Relaxed structures from a DFT study of the Al vacancy at the 1/2⟨110⟩ edge dislocation in Al (Fm-3m)

They can include metastable forms and reference structures, such as a clean host or a free molecule. Learned potentials proposed many of the starting structures, and made any amorphous part.

The defect in the dipole's cell (Al743), relaxed in PBEsol with the first 502 atoms held:
743
Lattice="44.2214 0 0 0.0733 27.8419 2.4589 0 0 9.8355" pbc="T T T"
Al 5.705 1.381 0.748
Al 17.616 1.38 0.744
Al 8.663 1.494 0.717
Al 11.652 1.538 0.703
Al 14.649 1.497 0.713
Al 38.201 0.826 0.834
Al 41.128 0.952 0.814
Al 44.054 1.094 0.795
Al 2.763 1.239 0.775
Al 20.571 1.227 0.774
Al 29.549 7.71 0.784
Al 32.38 7.662 0.786
Al 35.214 7.672 0.785
Al 38.047 7.735 0.78
Al 26.724 7.805 0.781
Al 40.875 7.838 0.775
Al 23.913 7.932 0.781
Al 43.688 7.966 0.775
Al 2.254 8.104 0.787
Al 21.132 8.079 0.795
Al 18.395 8.247 0.841
Al 4.997 8.258 0.827
Al 7.69 8.405 0.917
Al 15.707 8.394 0.939
Al 10.361 8.413 1.019
Al 13.035 8.398 1.031
Al 7.086 3.719 1.524
Al 16.238 3.718 1.517
Al 10.112 3.793 1.476
Al 13.195 3.79 1.47
Al 33.798 3.027 1.644
Al 27.994 3.139 1.628
Al 30.898 3.052 1.641
Al 36.697 3.073 1.636
Al 39.597 3.172 1.621
Al 25.085 3.265 1.61
Al 42.499 3.298 1.605
Al 1.188 3.435 1.587
Al 22.164 3.411 1.589
Al 4.118 3.578 1.564
Al 19.221 3.568 1.561
Al 36.602 10.023 1.591
Al 39.405 10.11 1.591
Al 42.198 10.234 1.595
Al 0.751 10.38 1.605
Al 22.637 10.352 1.61
Al 3.505 10.539 1.625
Al 19.889 10.521 1.634
Al 41.995 17.297 1.618
Al 0.529 17.454 1.637
Al 3.306 17.599 1.646
Al 6.101 17.719 1.649
Al 17.312 17.719 1.646
Al 8.904 17.8 1.65
Al 11.71 17.828 1.65
Al 14.514 17.8 1.649
Al 6.241 10.697 1.658
Al 17.155 10.689 1.668
Al 8.977 10.79 1.696
Al 11.7 10.8 1.716
Al 14.421 10.78 1.704
Al 11.655 6.036 2.095
Al 8.524 6.027 2.199
Al 14.783 6.018 2.173
Al 5.454 5.922 2.335
Al 17.883 5.912 2.322
Al 32.364 5.342 2.441
Al 29.497 5.393 2.436
Al 35.23 5.352 2.439
Al 38.097 5.42 2.431
Al 26.625 5.492 2.425
Al 40.967 5.527 2.42
Al 23.745 5.62 2.411
Al 43.842 5.652 2.407
Al 2.512 5.784 2.388
Al 20.845 5.761 2.386
Al 40.745 12.508 2.413
Al 43.51 12.657 2.426
Al 2.047 12.819 2.445
Al 1.468 26.739 2.443
Al 4.394 26.88 2.424
Al 19.069 26.879 2.423
Al 7.321 27.003 2.404
Al 16.133 27.007 2.401
Al 4.802 12.976 2.467
Al 18.598 12.964 2.473
Al 7.563 13.094 2.491
Al 10.326 13.146 2.512
Al 13.083 13.143 2.515
Al 15.841 13.085 2.497
Al 43.249 19.729 2.456
Al 1.818 19.867 2.466
Al 4.633 19.992 2.464
Al 7.463 20.091 2.46
Al 10.297 20.148 2.455
Al 13.13 20.15 2.454
Al 15.961 20.096 2.456
Al 39.82 26.451 2.488
Al 42.76 26.595 2.463
Al 22.045 1.147 3.245
Al 1.297 1.166 3.244
Al 4.233 1.311 3.221
Al 19.095 1.305 3.219
Al 7.181 1.444 3.191
Al 16.135 1.446 3.186
Al 10.153 1.526 3.166
Al 13.155 1.528 3.164
Al 30.964 7.679 3.245
Al 33.797 7.66 3.245
Al 36.631 7.697 3.241
Al 28.135 7.753 3.241
Al 39.463 7.782 3.236
Al 25.316 7.866 3.239
Al 42.284 7.9 3.233
Al 0.865 8.034 3.237
Al 22.517 8.003 3.244
Al 42.077 14.936 3.246
Al 36.736 0.776 3.302
Al 39.665 0.886 3.283
Al 42.591 1.023 3.263
Al 3.632 8.179 3.261
Al 19.757 8.16 3.271
Al 6.349 8.34 3.325
Al 17.047 8.333 3.343
Al 0.611 15.098 3.266
Al 3.373 15.255 3.282
Al 6.145 15.385 3.292
Al 17.263 15.379 3.293
Al 8.927 15.467 3.3
Al 11.709 15.494 3.305
Al 14.488 15.464 3.302
Al 41.551 21.98 3.324
Al 0.233 22.114 3.297
Al 3.112 22.243 3.283
Al 5.983 22.359 3.272
Al 8.851 22.444 3.263
Al 14.583 22.448 3.261
Al 17.453 22.364 3.269
Al 11.717 22.477 3.258
Al 9.027 8.428 3.433
Al 11.697 8.394 3.499
Al 14.37 8.41 3.452
Al 11.652 3.796 3.923
Al 2.65 3.506 4.036
Al 20.697 3.488 4.035
Al 17.735 3.647 4
Al 5.596 3.651 4.005
Al 8.59 3.769 3.958
Al 14.726 3.768 3.95
Al 38.005 10.061 4.05
Al 32.348 3.03 4.102
Al 35.247 3.042 4.1
Al 29.447 3.089 4.094
Al 38.147 3.118 4.088
Al 26.541 3.199 4.078
Al 41.047 3.233 4.072
Al 23.627 3.337 4.059
Al 43.952 3.366 4.055
Al 40.803 10.168 4.051
Al 43.587 10.305 4.057
Al 21.261 10.434 4.079
Al 2.13 10.458 4.072
Al 4.874 10.62 4.099
Al 18.521 10.609 4.109
Al 15.787 10.747 4.146
Al 7.609 10.757 4.136
Al 43.371 17.377 4.088
Al 1.915 17.529 4.102
Al 4.702 17.663 4.107
Al 7.502 17.765 4.108
Al 10.307 17.821 4.109
Al 13.113 17.821 4.108
Al 15.914 17.766 4.107
Al 42.873 24.327 4.119
Al 1.567 24.467 4.101
Al 4.472 24.598 4.084
Al 18.979 24.6 4.082
Al 7.372 24.71 4.068
Al 16.072 24.715 4.065
Al 10.271 24.779 4.057
Al 13.17 24.782 4.056
Al 10.341 10.801 4.169
Al 13.059 10.794 4.173
Al 10.096 6.039 4.586
Al 13.213 6.032 4.57
Al 6.968 5.985 4.738
Al 16.353 5.978 4.715
Al 19.376 5.836 4.822
Al 3.973 5.853 4.828
Al 11.724 27.094 4.846
Al 33.797 5.339 4.899
Al 28.062 5.438 4.89
Al 30.931 5.361 4.898
Al 36.663 5.38 4.894
Al 39.532 5.47 4.885
Al 25.187 5.554 4.878
Al 42.403 5.588 4.873
Al 1.063 5.718 4.858
Al 22.299 5.689 4.859
Al 39.358 12.445 4.867
Al 42.129 12.58 4.878
Al 0.669 12.738 4.894
Al 3.424 12.899 4.914
Al 19.973 12.884 4.919
Al 6.181 13.042 4.938
Al 17.221 13.032 4.944
Al 41.868 19.656 4.902
Al 0.419 19.799 4.922
Al 3.223 19.931 4.925
Al 6.047 20.046 4.921
Al 17.374 20.05 4.917
Al 8.88 20.126 4.916
Al 14.546 20.129 4.914
Al 11.713 20.156 4.913
Al 41.292 26.522 4.933
Al 44.226 26.667 4.911
Al 2.931 26.811 4.892
Al 20.538 26.804 4.893
Al 5.857 26.946 4.872
Al 17.601 26.947 4.871
Al 8.787 27.05 4.854
Al 14.664 27.054 4.852
Al 8.945 13.128 4.961
Al 14.462 13.121 4.967
Al 11.705 13.151 4.976
Al 8.663 1.494 5.635
Al 11.652 1.538 5.621
Al 14.649 1.497 5.631
Al 41.128 0.952 5.732
Al 44.054 1.094 5.713
Al 2.763 1.239 5.692
Al 20.571 1.227 5.692
Al 5.705 1.381 5.666
Al 17.616 1.38 5.662
Al 29.549 7.71 5.702
Al 32.38 7.662 5.704
Al 35.214 7.672 5.702
Al 38.047 7.735 5.698
Al 26.724 7.805 5.698
Al 40.875 7.838 5.693
Al 23.913 7.932 5.698
Al 43.688 7.966 5.693
Al 2.254 8.104 5.704
Al 21.132 8.079 5.712
Al 4.997 8.258 5.745
Al 40.7 14.858 5.694
Al 43.454 15.017 5.716
Al 1.99 15.178 5.734
Al 4.758 15.325 5.746
Al 18.647 15.317 5.747
Al 1.674 22.179 5.749
Al 4.548 22.304 5.736
Al 7.418 22.407 5.726
Al 16.018 22.412 5.723
Al 10.284 22.468 5.719
Al 13.15 22.47 5.718
Al 38.201 0.826 5.752
Al 18.395 8.247 5.759
Al 7.69 8.405 5.835
Al 7.536 15.433 5.756
Al 15.876 15.428 5.757
Al 10.318 15.488 5.762
Al 13.099 15.486 5.763
Al 43.008 22.048 5.767
Al 10.361 8.413 5.937
Al 13.035 8.397 5.948
Al 15.707 8.394 5.856
Al 7.086 3.719 6.442
Al 16.238 3.718 6.435
Al 10.112 3.792 6.393
Al 13.195 3.789 6.388
Al 27.994 3.139 6.546
Al 39.597 3.172 6.539
Al 25.085 3.265 6.528
Al 42.499 3.298 6.522
Al 1.188 3.435 6.505
Al 22.164 3.411 6.507
Al 4.118 3.578 6.481
Al 19.221 3.568 6.479
Al 36.602 10.023 6.508
Al 39.405 10.11 6.509
Al 42.198 10.234 6.512
Al 0.751 10.38 6.522
Al 22.637 10.352 6.528
Al 3.505 10.539 6.543
Al 41.995 17.297 6.536
Al 5.922 24.658 6.534
Al 17.525 24.662 6.532
Al 8.822 24.752 6.52
Al 11.72 24.79 6.514
Al 14.621 24.756 6.518
Al 33.798 3.027 6.561
Al 30.898 3.052 6.558
Al 36.697 3.073 6.554
Al 19.889 10.521 6.552
Al 6.241 10.697 6.576
Al 17.155 10.689 6.586
Al 8.977 10.79 6.614
Al 11.7 10.8 6.634
Al 14.421 10.78 6.622
Al 0.529 17.454 6.555
Al 3.306 17.599 6.564
Al 6.101 17.719 6.567
Al 17.312 17.719 6.564
Al 8.904 17.8 6.567
Al 11.71 17.828 6.567
Al 14.514 17.8 6.566
Al 41.407 24.255 6.591
Al 0.112 24.398 6.568
Al 3.02 24.534 6.551
Al 11.655 6.036 7.013
Al 8.525 6.027 7.116
Al 14.782 6.018 7.09
Al 17.883 5.912 7.24
Al 38.097 5.42 7.349
Al 26.625 5.492 7.343
Al 40.967 5.527 7.338
Al 23.745 5.62 7.328
Al 43.842 5.652 7.325
Al 2.512 5.784 7.306
Al 20.845 5.761 7.304
Al 5.454 5.922 7.253
Al 40.745 12.508 7.331
Al 43.51 12.657 7.344
Al 4.394 26.88 7.342
Al 19.069 26.879 7.341
Al 7.321 27.003 7.321
Al 16.133 27.007 7.319
Al 10.255 27.081 7.307
Al 13.195 27.084 7.307
Al 32.364 5.342 7.358
Al 29.497 5.393 7.354
Al 35.23 5.352 7.356
Al 2.047 12.819 7.362
Al 4.802 12.976 7.385
Al 18.598 12.964 7.391
Al 7.563 13.094 7.408
Al 10.326 13.146 7.43
Al 13.083 13.143 7.433
Al 15.841 13.085 7.415
Al 43.249 19.729 7.374
Al 1.818 19.867 7.383
Al 4.633 19.992 7.382
Al 7.463 20.091 7.377
Al 10.297 20.148 7.373
Al 13.13 20.15 7.372
Al 15.961 20.096 7.374
Al 39.82 26.451 7.406
Al 42.76 26.595 7.38
Al 1.468 26.739 7.361
Al 4.233 1.311 8.139
Al 19.095 1.305 8.136
Al 7.181 1.444 8.108
Al 16.135 1.446 8.104
Al 10.153 1.526 8.083
Al 13.154 1.528 8.081
Al 36.736 0.776 8.219
Al 39.665 0.886 8.2
Al 42.591 1.023 8.18
Al 22.045 1.147 8.163
Al 1.297 1.166 8.161
Al 30.964 7.68 8.162
Al 33.797 7.66 8.162
Al 36.631 7.697 8.159
Al 28.135 7.753 8.158
Al 39.463 7.782 8.153
Al 25.316 7.866 8.156
Al 42.284 7.9 8.15
Al 0.865 8.034 8.155
Al 22.518 8.003 8.161
Al 3.632 8.179 8.178
Al 19.757 8.159 8.188
Al 6.349 8.34 8.242
Al 42.077 14.936 8.164
Al 0.611 15.098 8.184
Al 3.373 15.255 8.199
Al 6.145 15.385 8.21
Al 17.263 15.379 8.211
Al 8.927 15.467 8.218
Al 11.709 15.494 8.223
Al 14.488 15.464 8.22
Al 41.551 21.98 8.242
Al 0.233 22.114 8.215
Al 3.112 22.243 8.201
Al 5.983 22.359 8.19
Al 8.851 22.444 8.18
Al 14.583 22.448 8.178
Al 17.453 22.364 8.187
Al 11.717 22.477 8.176
Al 17.047 8.334 8.26
Al 9.026 8.428 8.35
Al 11.697 8.394 8.416
Al 14.37 8.41 8.369
Al 11.652 3.796 8.841
Al 17.735 3.647 8.917
Al 5.597 3.651 8.922
Al 8.59 3.769 8.875
Al 14.726 3.768 8.867
Al 32.348 3.03 9.02
Al 35.247 3.042 9.017
Al 29.447 3.089 9.011
Al 38.147 3.118 9.005
Al 26.541 3.199 8.996
Al 41.047 3.233 8.989
Al 23.627 3.337 8.976
Al 43.952 3.366 8.972
Al 2.649 3.506 8.953
Al 20.697 3.488 8.953
Al 38.005 10.061 8.967
Al 40.803 10.168 8.969
Al 43.587 10.305 8.975
Al 21.261 10.434 8.996
Al 2.13 10.458 8.99
Al 4.874 10.62 9.017
Al 18.522 10.609 9.026
Al 43.371 17.377 9.005
Al 1.915 17.529 9.019
Al 4.702 17.663 9.024
Al 7.502 17.765 9.025
Al 10.307 17.821 9.026
Al 13.113 17.821 9.025
Al 15.914 17.766 9.024
Al 42.874 24.327 9.037
Al 1.567 24.467 9.018
Al 4.472 24.598 9.001
Al 18.979 24.6 8.999
Al 7.372 24.71 8.985
Al 16.072 24.715 8.983
Al 10.271 24.779 8.975
Al 13.17 24.782 8.974
Al 15.787 10.747 9.063
Al 7.609 10.757 9.053
Al 10.341 10.801 9.086
Al 13.059 10.794 9.09
Al 10.095 6.039 9.503
Al 13.213 6.032 9.488
Al 16.352 5.978 9.631
Al 19.376 5.836 9.739
Al 3.973 5.853 9.745
Al 6.968 5.985 9.654
Al 33.797 5.339 9.816
Al 28.062 5.438 9.807
Al 30.931 5.361 9.815
Al 36.663 5.38 9.811
Al 39.532 5.47 9.802
Al 25.187 5.554 9.795
Al 42.403 5.588 9.79
Al 1.063 5.718 9.775
Al 22.299 5.689 9.777
Al 39.358 12.445 9.784
Al 42.129 12.58 9.795
Al 0.669 12.738 9.811
Al 3.424 12.899 9.832
Al 19.973 12.884 9.837
Al 41.868 19.656 9.819
Al 0.419 19.799 9.839
Al 3.223 19.932 9.842
Al 6.047 20.046 9.838
Al 17.374 20.05 9.834
Al 8.88 20.126 9.833
Al 14.546 20.129 9.831
Al 11.713 20.156 9.83
Al 44.226 26.667 9.828
Al 2.931 26.811 9.81
Al 20.538 26.804 9.81
Al 5.857 26.946 9.79
Al 17.601 26.948 9.788
Al 8.787 27.05 9.771
Al 11.724 27.094 9.764
Al 14.664 27.054 9.77
Al 6.181 13.042 9.855
Al 17.221 13.032 9.861
Al 8.945 13.128 9.878
Al 14.462 13.122 9.884
Al 11.705 13.151 9.893
Al 41.292 26.522 9.85
Al 40.7 14.858 10.611
Al 43.454 15.017 10.633
Al 7.418 22.407 10.643
Al 16.018 22.412 10.64
Al 10.284 22.468 10.636
Al 13.15 22.47 10.635
Al 1.99 15.178 10.651
Al 4.758 15.325 10.664
Al 18.647 15.317 10.664
Al 7.536 15.433 10.673
Al 15.876 15.428 10.674
Al 10.318 15.488 10.68
Al 13.099 15.486 10.681
Al 43.008 22.048 10.684
Al 1.674 22.179 10.666
Al 4.548 22.304 10.654
Al 17.525 24.662 11.449
Al 8.822 24.751 11.437
Al 11.72 24.79 11.431
Al 14.621 24.756 11.435
Al 41.407 24.255 11.508
Al 0.112 24.398 11.485
Al 3.02 24.534 11.468
Al 5.922 24.658 11.452
Al 10.255 27.081 12.225
Al 13.195 27.084 12.224
Al 35.265 0.736 0.847
Al 29.392 0.792 0.842
Al 26.46 0.914 0.819
Al 23.517 1.068 0.798
Al 32.328 0.722 0.852
Al 33.777 17.022 1.52
Al 36.508 17.04 1.547
Al 31.05 17.08 1.544
Al 30.992 10.009 1.59
Al 33.796 9.99 1.59
Al 28.194 10.084 1.593
Al 25.407 10.205 1.598
Al 39.251 17.141 1.586
Al 28.366 17.154 1.587
Al 25.628 17.291 1.617
Al 22.878 17.454 1.638
Al 20.103 17.598 1.645
Al 32.318 19.446 2.171
Al 35.061 19.4 2.215
Al 37.769 19.431 2.332
Al 32.404 12.333 2.393
Al 35.185 12.336 2.395
Al 29.628 12.377 2.402
Al 37.968 12.397 2.403
Al 26.856 12.489 2.41
Al 24.097 12.635 2.427
Al 21.347 12.802 2.449
Al 27.269 19.567 2.423
Al 40.486 19.58 2.42
Al 22.01 26.725 2.445
Al 24.444 19.722 2.457
Al 21.619 19.866 2.465
Al 18.794 19.994 2.461
Al 30.88 26.298 2.528
Al 33.868 26.263 2.529
Al 36.864 26.332 2.517
Al 27.92 26.402 2.5
Al 24.959 26.565 2.47
Al 31.04 14.697 3.19
Al 33.793 14.672 3.183
Al 36.555 14.699 3.198
Al 28.282 14.773 3.216
Al 39.319 14.792 3.222
Al 25.53 14.916 3.241
Al 30.86 0.746 3.306
Al 33.797 0.718 3.309
Al 27.925 0.849 3.289
Al 24.992 0.987 3.265
Al 22.784 15.085 3.265
Al 20.03 15.246 3.282
Al 26.147 21.947 3.343
Al 23.226 22.102 3.301
Al 20.332 22.243 3.283
Al 29.224 21.662 3.422
Al 38.573 21.844 3.393
Al 35.459 21.772 3.534
Al 32.301 21.776 3.571
Al 32.394 9.992 4.049
Al 35.2 10 4.048
Al 32.421 17.038 3.976
Al 35.142 17.02 3.985
Al 29.709 17.083 3.994
Al 37.881 17.077 4.022
Al 29.592 10.041 4.051
Al 26.798 10.141 4.054
Al 24.019 10.276 4.061
Al 26.982 17.19 4.055
Al 40.621 17.218 4.061
Al 24.249 17.367 4.085
Al 21.489 17.525 4.099
Al 18.709 17.663 4.104
Al 27.83 24.096 4.146
Al 39.931 24.182 4.146
Al 24.835 24.302 4.127
Al 21.899 24.457 4.102
Al 30.787 24.011 4.211
Al 33.89 24.008 4.219
Al 36.946 24.055 4.187
Al 31.056 19.431 4.618
Al 33.755 19.424 4.627
Al 36.44 19.389 4.728
Al 39.131 19.499 4.842
Al 31.014 12.347 4.854
Al 33.796 12.324 4.852
Al 28.24 12.426 4.865
Al 36.578 12.358 4.858
Al 25.473 12.555 4.879
Al 22.721 12.718 4.897
Al 28.44 19.428 4.853
Al 25.757 19.638 4.908
Al 23 19.795 4.919
Al 20.199 19.933 4.922
Al 26.446 26.474 4.935
Al 23.483 26.646 4.915
Al 29.391 26.344 4.971
Al 32.37 26.267 4.988
Al 35.372 26.29 4.983
Al 38.343 26.386 4.961
Al 32.42 14.669 5.64
Al 35.175 14.676 5.646
Al 26.457 0.917 5.737
Al 23.518 1.068 5.714
Al 29.66 14.725 5.656
Al 37.939 14.736 5.669
Al 26.902 14.834 5.688
Al 24.158 15.003 5.714
Al 21.408 15.168 5.734
Al 18.892 22.307 5.736
Al 32.328 0.722 5.769
Al 35.267 0.738 5.767
Al 29.392 0.79 5.758
Al 27.646 21.873 5.841
Al 40.077 21.911 5.807
Al 24.673 22.037 5.782
Al 21.774 22.177 5.751
Al 37.03 21.794 5.922
Al 30.771 21.781 6.01
Al 33.891 21.775 6.03
Al 31.076 17.027 6.445
Al 33.79 17.017 6.434
Al 30.992 10.008 6.508
Al 33.797 9.988 6.507
Al 28.193 10.084 6.511
Al 25.406 10.202 6.516
Al 36.516 17.034 6.462
Al 28.345 17.098 6.503
Al 39.253 17.139 6.502
Al 25.618 17.283 6.536
Al 22.871 17.449 6.554
Al 20.102 17.597 6.562
Al 38.445 24.113 6.623
Al 26.313 24.224 6.593
Al 23.36 24.385 6.574
Al 20.438 24.531 6.551
Al 32.347 24.015 6.685
Al 35.428 24.022 6.668
Al 29.293 24.072 6.65
Al 32.441 19.428 7.073
Al 35.114 19.396 7.131
Al 29.793 19.401 7.22
Al 32.404 12.326 7.311
Al 35.187 12.332 7.313
Al 29.626 12.376 7.317
Al 37.969 12.394 7.321
Al 26.855 12.483 7.331
Al 24.096 12.636 7.346
Al 37.789 19.425 7.252
Al 40.494 19.579 7.336
Al 21.347 12.802 7.367
Al 27.129 19.552 7.366
Al 24.391 19.722 7.381
Al 21.606 19.866 7.385
Al 18.79 19.995 7.379
Al 30.879 26.298 7.447
Al 33.877 26.272 7.45
Al 36.862 26.332 7.432
Al 27.914 26.413 7.417
Al 24.958 26.567 7.384
Al 22.008 26.727 7.363
Al 31.039 14.683 8.105
Al 33.798 14.661 8.099
Al 36.557 14.695 8.116
Al 28.282 14.764 8.135
Al 39.319 14.791 8.141
Al 30.86 0.747 8.225
Al 33.797 0.717 8.228
Al 27.926 0.846 8.208
Al 24.986 0.991 8.186
Al 25.532 14.92 8.163
Al 22.784 15.086 8.184
Al 20.031 15.246 8.201
Al 23.22 22.109 8.223
Al 20.332 22.244 8.202
Al 38.576 21.845 8.311
Al 26.145 21.963 8.26
Al 29.157 21.809 8.363
Al 32.346 21.771 8.501
Al 35.457 21.774 8.456
Al 32.442 17.005 8.893
Al 35.155 17.015 8.903
Al 29.714 17.053 8.937
Al 37.887 17.075 8.942
Al 29.592 10.042 8.969
Al 32.394 9.992 8.967
Al 35.199 10.001 8.967
Al 26.797 10.139 8.972
Al 24.02 10.278 8.98
Al 26.989 17.199 8.978
Al 40.623 17.217 8.979
Al 24.248 17.368 9.004
Al 21.49 17.526 9.019
Al 18.709 17.663 9.022
Al 24.832 24.308 9.044
Al 21.896 24.46 9.021
Al 30.803 24.006 9.132
Al 33.89 24.012 9.146
Al 27.795 24.148 9.085
Al 36.945 24.057 9.103
Al 39.932 24.184 9.064
Al 31.147 19.37 9.585
Al 33.795 19.418 9.558
Al 36.455 19.389 9.658
Al 31.016 12.349 9.774
Al 33.793 12.328 9.771
Al 28.24 12.427 9.785
Al 36.577 12.358 9.776
Al 25.476 12.563 9.797
Al 22.721 12.718 9.814
Al 28.521 19.467 9.82
Al 39.139 19.498 9.762
Al 25.784 19.646 9.833
Al 23.011 19.797 9.848
Al 20.201 19.933 9.842
Al 23.483 26.647 9.832
Al 29.398 26.341 9.895
Al 32.369 26.268 9.908
Al 35.374 26.292 9.904
Al 38.344 26.386 9.878
Al 26.434 26.488 9.862
Al 29.662 14.725 10.581
Al 32.41 14.684 10.564
Al 35.17 14.678 10.565
Al 37.936 14.739 10.588
Al 26.913 14.854 10.611
Al 24.163 15.006 10.632
Al 21.41 15.17 10.651
Al 40.077 21.912 10.726
Al 24.681 22.039 10.695
Al 21.774 22.178 10.671
Al 18.892 22.306 10.652
Al 37.034 21.802 10.836
Al 27.65 21.887 10.764
Al 30.711 21.702 10.898
Al 33.891 21.776 10.964
Al 38.446 24.115 11.541
Al 26.312 24.222 11.526
Al 23.36 24.384 11.491
Al 20.437 24.531 11.469
Al 32.319 23.99 11.596
Al 35.43 24.023 11.587
Al 29.309 24.051 11.568
